Relaxed structures: amorphous Zr35Te65 oxide

A learned potential made each cell by melting and quenching, and DFT then relaxed it at 0 K.

A cell of the glass, with its volume free (O68Te22Zr12), relaxed in r2SCAN+rVV10:
102
Lattice="11.417 0 0 0 11.417 0 0 0 11.417" pbc="T T T"
O 4.38 0.486 0.009
O 10.708 8.046 0.16
Zr 11.333 5.952 0.418
Te 9.149 9.195 0.375
O 4.239 3.573 0.487
Te 4.307 10.029 0.535
O 7.103 2.343 0.704
Zr 1.01 9.411 0.71
O 9.276 5.522 0.796
O 1.561 7.223 0.89
O 0.18 3.965 0.969
O 10.545 10.365 1.03
Te 3.209 6.284 1.197
Zr 5.167 2.072 1.388
O 6.767 6.467 1.367
O 9.603 1.872 1.598
O 2.723 10.485 1.857
O 9.036 8.244 2.235
O 5.975 0.331 2.435
O 3.238 1.773 2.402
O 2.763 5.06 2.551
O 3.538 7.705 2.584
O 11.004 6.204 2.718
O 0.783 8.841 2.741
Te 1.708 0.706 2.758
O 6.381 9.042 2.85
O 5.183 3.168 3.123
Te 9.998 4.635 3.142
Te 8.867 0.995 3.177
Zr 7.302 7.277 3.163
Zr 10.488 8.169 3.647
O 7.794 2.412 3.667
O 1.271 2.525 3.701
O 8.538 5.6 3.737
Zr 3.157 3.535 3.809
Te 5.561 10.472 3.765
Te 2.559 8.584 3.982
O 10.241 1.417 4.385
O 5.974 6.341 4.38
O 2.249 11.414 4.381
O 1.743 7.091 4.724
O 8.501 8.034 4.748
O 10.84 9.969 4.716
O 10.81 4.441 4.891
O 7.03 10.773 4.881
O 4.721 1.088 4.987
Zr 6.138 2.724 4.951
O 4.26 8.319 5.178
O 2.039 4.442 5.338
O 10.66 7.132 5.395
O 4.434 3.768 5.472
Zr 0.356 2.683 5.574
Te 4.877 6.643 5.852
O 2.38 2.108 6.014
O 7.211 4.027 6.11
Te 10.276 11.013 6.141
Te 3.399 0.484 6.219
Zr 0.811 5.898 6.182
Te 8.939 6.748 6.264
O 7.073 1.457 6.401
O 0.255 0.777 6.472
O 6.212 7.316 6.992
Te 7.059 11.11 7.079
Zr 3.19 3.682 7.218
O 0.694 3.827 7.286
O 5.202 10.739 7.27
O 9.507 2.798 7.39
O 10.53 5.832 7.352
O 8.977 8.273 7.426
O 1.184 7.767 7.5
O 4.179 1.698 7.583
O 2.575 5.729 7.634
O 11.041 9.957 7.57
Te 7.705 3.332 7.809
O 4.972 4.313 8.011
O 3.895 8.239 8.054
O 8.453 4.934 8.533
Zr 10.543 4.189 8.708
Te 2.417 7.248 8.79
Te 10.472 8.524 8.772
O 6.896 0.408 8.879
Te 5.72 8.342 8.878
O 2.809 11.323 8.964
Zr 4.869 0.554 9.254
O 3.015 3.459 9.442
Te 1.025 11.355 9.492
O 0.43 2.902 9.849
O 0.771 9.445 9.808
O 9.458 9.772 9.787
O 5.495 2.362 9.938
O 11.093 5.687 9.929
Te 4.758 4.094 9.965
O 5.295 6.992 10.032
O 5.149 9.928 10.072
O 9.145 3.142 10.364
O 8.212 7.542 10.61
O 2.915 9.1 11.147
O 2.046 5.15 11.204
O 1.287 0.067 11.332
Te 8.633 1.663 11.297
Te 1.591 3.246 11.279
Te 7.687 5.863 11.252

A cell of the glass, with its volume free (O68Te22Zr12), relaxed in r2SCAN+rVV10:
102
Lattice="11.5853 0 0 0 11.5853 0 0 0 11.5853" pbc="T T T"
Te 3.263 2.966 0.249
O 2.423 6.352 0.543
Te 2.62 11.094 0.533
O 10.555 9.785 0.943
Te 0.142 4.799 1.148
O 4.948 5.063 1.133
O 7.233 8.318 1.073
O 1.548 8.906 1.205
O 4.234 8.022 1.303
Zr 8.909 0.463 1.616
O 4.272 1.644 1.614
O 0.759 3.068 1.63
O 9.931 4.634 1.62
Te 8.704 7.199 1.662
O 1.358 0.092 1.97
Te 2.561 7.513 2.037
O 7.605 5.748 2.148
O 8.305 2.209 2.157
O 10.594 0.312 2.706
O 0.695 5.621 2.71
O 7.545 10.839 2.69
Te 6.626 9.225 2.796
Zr 0.137 9.931 2.768
Te 5.33 5.237 2.954
Zr 0.503 1.672 3.082
Zr 8.576 3.945 3.089
O 11.239 8.003 3.052
O 6.512 3.85 3.345
O 3.946 3.965 3.395
O 8.159 8.284 3.391
Te 4.399 1.854 3.481
O 2.122 9.515 3.539
O 4.148 11.373 3.475
O 10.4 2.934 3.792
O 2.561 1.892 3.99
O 9.445 5.666 4.387
Zr 11.265 6.636 4.451
O 11.057 10.185 4.593
Te 3.358 10.204 4.768
O 0.44 1.515 5.132
O 4.159 7.553 5.098
O 6.262 9.387 5.092
O 6.797 6.678 5.166
O 8.281 3.331 5.257
O 0.667 4.879 5.264
Te 2.472 5.299 5.389
O 1.37 7.427 5.563
O 9.586 0.859 5.721
Te 10.117 2.656 5.694
O 1.984 11.183 5.674
Te 8.115 10.249 5.899
O 10.276 7.513 6.034
O 4.251 0.883 6.244
Zr 8.607 6.313 6.157
Te 5.643 7.844 6.15
Zr 11.359 11.227 6.17
Zr 2.345 1.621 6.279
O 2.933 3.637 6.265
Te 6.425 3.596 6.586
O 8.056 8.562 6.862
O 6.938 11.415 6.851
O 9.819 4.777 7.094
O 7.111 5.214 7.247
O 2.553 5.901 7.237
O 0.459 9.489 7.223
O 9.639 10.447 7.184
O 4.474 9.893 7.284
Te 1.741 7.974 7.36
O 0.601 1.033 7.548
Te 5.212 11.486 7.795
O 7.215 2.568 7.923
Zr 10.213 8.562 7.876
O 5.041 3.861 8.086
O 0.778 3.768 8.227
O 2.686 2.059 8.348
O 9.195 6.867 8.436
O 0.336 7.26 8.375
Zr 3.026 4.244 8.521
Te 10.362 4.589 8.864
O 10.218 2.709 9.058
Te 0.857 2.064 9.189
O 6.436 10.421 9.281
O 8.35 4.712 9.595
Zr 6.444 3.508 9.714
O 3.524 5.733 9.715
Te 7.701 6.56 9.749
O 10.35 9.577 9.728
Te 8.721 0.676 10.155
O 5.234 8.122 10.303
O 2.061 3.552 10.36
O 3.901 10.629 10.385
O 7.486 2.054 10.549
O 6.194 5.432 10.522
O 4.697 2.909 10.624
Te 5.588 9.897 10.863
O 1.147 10.624 10.888
Te 11.543 9.071 11.098
Zr 4.439 6.486 11.248
O 8.868 6.797 11.228
O 2.499 1.248 11.308
O 9.964 1.144 11.486
O 7.923 11.187 11.502

A cell of the glass, with its volume free (O68Te22Zr12), relaxed in r2SCAN+rVV10:
102
Lattice="11.5693 0 0 0 11.5693 0 0 0 11.5693" pbc="T T T"
Te 6.441 0.053 0.343
O 9.907 6.457 0.293
Te 3.79 1.986 0.375
O 3.8 3.951 0.377
O 9.418 10.402 0.381
Te 5.433 5.178 0.461
O 11.556 8.568 0.93
O 4.704 10.918 0.855
O 0.625 1.339 0.985
O 1.113 5.085 1.006
O 6.355 8.175 1.126
O 5.413 1.915 1.255
Zr 10.511 4.681 1.346
O 3.506 8.566 1.258
O 8.125 4.657 1.427
Zr 8.135 6.814 1.444
Te 10.385 9.701 1.832
O 6.899 10.925 2.094
O 9.745 2.978 2.212
O 8.951 8.559 2.19
Zr 5.297 9.375 2.308
Te 1.468 0.594 2.5
Te 7.667 3.084 2.476
O 2.946 1.696 2.592
O 3.963 5.546 2.671
O 9.829 6.118 2.889
Te 2.128 4.606 3.03
O 6.823 6.465 3.069
O 5.945 3.906 3.192
O 0.09 4.227 3.348
O 1.496 6.293 3.515
O 9.26 0.865 3.571
O 3.747 10.14 3.705
O 4.686 7.745 3.846
O 0.544 1.451 3.866
Te 5.405 5.617 3.928
O 6.688 9.43 4.014
O 6.267 1.234 4.079
Zr 10.378 2.541 4.135
Zr 7.756 11.374 4.082
O 8.29 3.362 4.233
Zr 11.144 6.141 4.374
O 0.033 8.239 4.49
Te 3.144 8.588 4.57
Te 8.071 8.275 4.708
O 9.176 9.836 4.697
Te 4.776 1.716 5.072
O 2.693 4.278 5.082
O 10.147 4.473 5.405
O 4.688 0.02 6.002
O 10.33 1.717 6.035
O 7.689 5.904 5.952
Te 11.18 9.096 6.113
O 0.588 5.835 6.197
O 7.472 11.413 6.154
Te 8.496 4.27 6.338
O 3.817 8.743 6.328
O 5.595 2.722 6.411
O 9.954 7.664 6.376
O 7.387 8.486 6.449
Te 1.879 4.698 6.771
Te 6.037 10.75 7.143
O 2.975 6.207 7.219
O 1.058 8.498 7.241
Te 5.013 5.898 7.586
Te 9.785 1.458 7.801
O 3.341 1.791 7.802
Zr 8.376 7.245 7.868
O 9.133 5.127 8.003
O 10.285 11.195 7.954
Te 1.935 0.578 8.058
Zr 2.861 8.546 8.212
O 2.921 10.534 8.256
O 6.156 0.559 8.375
O 11.34 2.26 8.507
O 4.401 4.378 8.483
Zr 5.269 2.424 8.559
O 7.246 3.132 8.639
O 4.632 7.4 8.649
O 6.789 5.828 8.653
O 7.206 8.373 9.009
O 9.784 7.68 9.21
Te 7.807 4.56 9.756
O 1.622 0.705 9.879
Te 9.617 10.543 9.905
O 0.452 5.858 9.95
O 4.126 9.217 10.139
O 11.27 9.726 10.059
O 9.983 0.797 10.31
O 4.71 1.631 10.307
O 1.676 3.371 10.35
O 1.832 8.159 10.277
Zr 5.977 8.139 10.509
O 6.114 4.02 10.644
Zr 11.168 7.601 10.584
Zr 0.063 2.042 10.65
Te 1.977 5.147 10.815
O 6.685 10.078 10.865
O 4.569 6.472 11.054
O 7.205 6.393 11.182
O 10.588 3.588 11.264
Te 2.75 9.49 11.398

A cell of the glass, with its volume free (O66Te22Zr11), relaxed in r2SCAN+rVV10:
99
Lattice="11.5219 0 0 0 11.5219 0 0 0 11.5219" pbc="T T T"
Te 4.51 5.79 0.082
Te 9.475 0.629 0.409
Zr 2.723 8.366 0.368
O 7.651 0.184 0.535
O 11.415 2.907 0.494
O 2.564 6.106 0.59
Te 2.537 0.457 0.725
Zr 0.987 4.712 0.728
O 11.381 6.314 0.712
O 5.696 10.355 1.242
O 10.226 9.085 1.343
O 0.974 11.353 1.534
O 9.204 2.075 1.69
O 7.701 5.579 1.673
O 4.244 8.061 1.948
O 2.239 3.495 1.964
O 1.568 8.617 2.076
Te 10.96 2.42 2.568
O 4.711 2.479 2.596
O 11.043 4.339 2.618
Te 9.039 6.67 2.55
Zr 11.388 10.028 2.617
Te 6.542 2.834 2.809
Te 5.205 9.428 2.778
O 3.745 10.594 3.085
O 7.861 7.926 3.292
O 10.115 11.429 3.274
Te 1.304 7.205 3.447
Te 3.031 3.249 3.646
O 11.214 8.159 3.764
O 2.711 1.43 3.943
O 7.118 1.439 3.891
O 9.122 5.643 4.14
O 9.863 2.594 4.216
O 6.146 3.955 4.334
O 1.118 10.559 4.344
O 1.02 3.268 4.436
O 7.889 10.384 4.63
Te 6.032 5.881 4.696
Zr 8.894 0.681 4.754
O 2.398 8.003 4.752
Zr 10.771 4.578 4.9
O 4.184 5.951 4.866
Zr 3.013 11.197 4.921
O 0.769 5.972 5.196
Te 8.344 8.725 5.331
O 6.537 8.139 5.61
O 4.645 10.112 5.576
Te 0.293 9.791 6.013
O 10.504 11.195 6.025
Te 1.132 2.313 6.275
Zr 2.733 6.614 6.357
O 11.069 3.301 6.535
O 2.499 3.591 6.513
O 6.541 5.509 6.476
O 3.593 0.983 6.55
O 9.649 5.277 6.641
O 8.493 0.959 6.741
O 1.824 10.667 6.732
Te 5.435 9.291 7.042
O 4.214 7.884 7.117
O 8.35 9.488 7.127
O 1.518 7.955 7.436
O 3.944 5.306 7.505
Te 11.462 6.876 7.707
Te 9.02 4.026 7.892
O 1.349 5.544 7.86
O 11.014 9.6 7.979
Zr 9.178 11.128 7.979
Te 3.227 0.453 8.301
O 6.034 3.81 8.337
Te 5.676 5.639 8.275
O 1.384 2.368 8.351
O 4.608 10.68 8.379
Zr 2.607 4.064 8.647
O 11.04 0.518 8.867
O 8.168 5.391 8.941
O 4.058 2.163 9.051
O 10.434 3.905 9.114
O 7.743 11.163 9.425
O 10.981 6.911 9.462
Te 0.439 10.39 9.473
Te 6.023 2.183 9.591
Zr 11.521 2.398 10
O 4.073 4.942 9.965
O 1.416 4.041 10.338
O 10.371 9.994 10.387
O 9.453 1.779 10.478
O 5.349 0.535 10.701
O 1.503 0.97 10.746
O 6.397 6.03 10.741
O 1.083 8.597 10.742
O 4.274 7.493 10.826
Te 6.529 10.599 10.88
O 6.127 3.183 11.106
Te 8.099 5.355 11.11
O 8.784 7.089 11.181
Zr 10.676 7.94 11.272
O 3.068 10.345 11.504

A cell of the glass, with its volume free (O68Te22Zr12), relaxed in r2SCAN+rVV10:
102
Lattice="11.5913 0 0 0 11.5913 0 0 0 11.5913" pbc="T T T"
O 6.289 1.789 0.234
O 10.392 1.301 0.419
Zr 0.688 6.318 0.366
Te 2.858 9.34 0.413
O 10.115 5.316 0.624
Te 11.054 11.248 0.94
Zr 2.769 3.453 0.979
O 5.321 10.928 0.958
O 2.728 5.724 1.059
O 0.766 4.256 1.231
Te 10.553 3.73 1.572
O 3.707 8.327 1.718
O 1.009 0.052 1.915
O 5.591 6.22 1.929
O 11.557 7.189 1.934
O 3.104 1.79 2.206
O 7.142 3.421 2.201
Te 6.121 9.772 2.268
O 8.47 6.902 2.437
Te 3.82 6.095 2.58
O 7.518 11.021 2.635
O 3.905 4.169 2.678
Te 6.396 1.893 2.906
O 10.533 4.673 3.205
Te 1.975 1.085 3.489
O 0.656 2.437 3.508
Zr 10.385 6.869 3.55
Te 7.164 6.288 3.632
O 10.341 11.538 3.56
O 5.023 10.176 3.744
O 10.048 8.931 3.794
O 8.041 1.593 3.888
O 6.214 7.853 4.088
Te 0.127 9.723 4.127
O 0.69 7.902 4.438
Te 8.727 11.444 4.496
O 5.755 2.657 4.592
O 1.862 4.878 4.933
O 8.668 6.691 4.898
O 3.014 2.01 5.013
Zr 0.137 3.831 5.001
O 11.143 5.855 5.31
O 2.828 9.978 5.27
Te 4.18 3.423 5.396
Zr 4.796 8.79 5.386
O 3.483 7.246 5.5
O 9.71 3.832 5.838
O 9.542 1.071 5.882
Zr 1.608 6.68 5.861
O 11.478 10.197 5.966
O 6.282 10.039 6.351
Te 8.385 2.477 6.513
O 7.411 4.933 6.6
Zr 9.443 5.799 6.592
O 6.095 7.476 6.725
O 0.563 3.124 6.787
O 8.926 9.679 6.817
O 4.679 2.657 7.046
O 10.587 7.574 7.013
Te 2.387 10.013 7.091
O 7.187 0.841 7.263
O 1.506 8.378 7.317
Te 5.557 0.031 7.514
O 4.095 9.362 7.459
Te 10.593 9.305 7.591
O 1.572 5.609 7.692
Zr 7.28 8.958 7.83
Te 6.483 5.985 7.872
O 8.191 6.873 8.035
O 9.136 2.531 8.238
O 10.497 5.105 8.263
O 3.95 4.89 8.365
Zr 0.642 3.853 8.579
O 6.337 10.499 8.895
O 2.346 2.57 9.021
Zr 4.437 3.004 9.135
Te 2.885 6.256 9.108
O 11.553 1.553 9.255
O 6.116 7.863 9.273
O 8.974 9.096 9.28
O 5.072 0.987 9.369
O 6.354 3.58 9.592
Te 1.592 0.975 10.013
Zr 9.574 1.89 10.099
Te 9.7 5.337 10.113
O 1.765 5.172 10.208
O 8.246 0.481 10.324
O 10.878 3.779 10.294
O 10.925 6.776 10.386
O 4.474 6.202 10.575
O 4.157 9.056 10.628
Zr 6.397 11.571 10.794
O 0.433 10.99 10.92
O 8.007 7.047 11.061
Te 5.56 7.645 11.05
Te 8.899 8.66 11.125
O 8.496 3.266 11.216
O 4.123 3.354 11.161
O 1.684 8.035 11.336
O 7.328 9.688 11.39
O 1.599 2.023 11.535
Te 6.632 3.626 11.514

A cell of the glass, with its volume free (O68Te22Zr12), relaxed in r2SCAN+rVV10:
102
Lattice="11.6618 0 0 0 11.6618 0 0 0 11.6618" pbc="T T T"
O 3.174 1.053 0.168
Zr 7.785 4.777 0.331
O 5.662 4.972 0.412
Zr 7.178 9.571 0.405
O 2.708 7.175 0.48
O 3.603 10.204 0.633
Zr 0.522 6.644 0.715
Te 1.787 2.174 0.799
O 9.496 4.191 1.029
O 9.246 9.776 1.052
O 6.197 11.143 1.069
O 0.559 0.798 1.248
O 0.426 8.694 1.16
Zr 1.532 10.486 1.437
O 3.334 4.632 1.454
O 7.07 3.222 1.758
O 6.505 8.157 1.776
O 9.624 1.105 1.929
O 0.385 4.582 1.863
Zr 4.487 0.096 1.985
O 10.537 6.757 2.02
O 4.688 2.036 2.206
Zr 5.063 3.996 2.243
O 7.933 5.849 2.196
Te 3.294 7.499 2.291
Zr 10.348 8.738 2.424
O 2.61 11.645 2.723
Zr 9.873 4.934 2.836
O 1.624 6.683 2.774
O 2.576 9.131 2.753
O 11.432 10.587 2.837
Te 7.834 1.84 2.89
O 5.399 5.869 3.228
Te 10.862 0.719 3.309
Te 6.85 7.094 3.297
Te 1.455 4.676 3.457
O 9.004 3.102 3.691
O 1.582 2.54 3.79
O 8.939 9.031 3.768
O 5.368 11.172 3.788
O 4.085 3.76 4.126
O 5.167 8.385 4.203
O 11.454 4.768 4.326
O 11.474 8.092 4.315
O 9.416 0.13 4.428
O 6.599 2.151 4.54
O 9.261 6.055 4.638
Te 3.135 1.968 4.71
Te 1.062 9.242 5.143
Te 5.281 9.952 5.181
O 6.58 4.789 5.302
Zr 9.152 9.977 5.525
O 2.702 6.15 5.65
O 7.078 9.914 5.716
O 2.14 0.398 5.791
Zr 4.388 4.887 5.814
O 11.395 10.38 5.781
Te 10.536 6.607 5.89
Te 7.102 3.161 6.052
O 2.892 3.08 6.242
O 9.586 8.153 6.427
O 5.27 6.652 6.638
O 1.203 8.218 6.75
O 5.348 3.044 6.766
Te 7.126 6.599 6.965
O 11.567 1.418 7.252
O 9.236 11.01 7.346
Te 1.316 0.226 7.477
O 9.577 5.657 7.486
Te 2.44 6.701 7.472
O 3.608 4.924 7.752
Te 9.561 1.062 7.916
O 7.129 4.894 7.925
O 0.921 5.801 8.043
Zr 3.819 2.924 8.331
O 2.512 1.348 8.43
O 7.651 1.229 8.632
O 7.028 7.624 8.558
Te 8.986 4.356 8.769
Te 5.087 8.354 9.104
O 5.233 1.877 9.299
Te 0.986 4.079 9.535
O 10.314 0.674 9.591
O 10.797 4.276 9.671
O 3.249 9.071 9.687
Te 9.518 7.709 9.871
O 4.687 6.76 9.984
O 10.315 9.514 10.011
O 3.493 3.8 10.13
O 8.575 5.561 10.149
Te 6.772 1.482 10.283
O 7.539 3.2 10.529
O 5.843 9.363 10.483
Te 3.263 10.81 10.508
O 0.878 2.564 10.837
O 8.185 11.08 10.806
O 1.505 5.353 10.856
O 10.906 6.979 10.905
O 1.45 10.703 10.956
Zr 3.801 5.405 11.25
O 8.232 7.887 11.185
Te 10.023 11.001 11.152
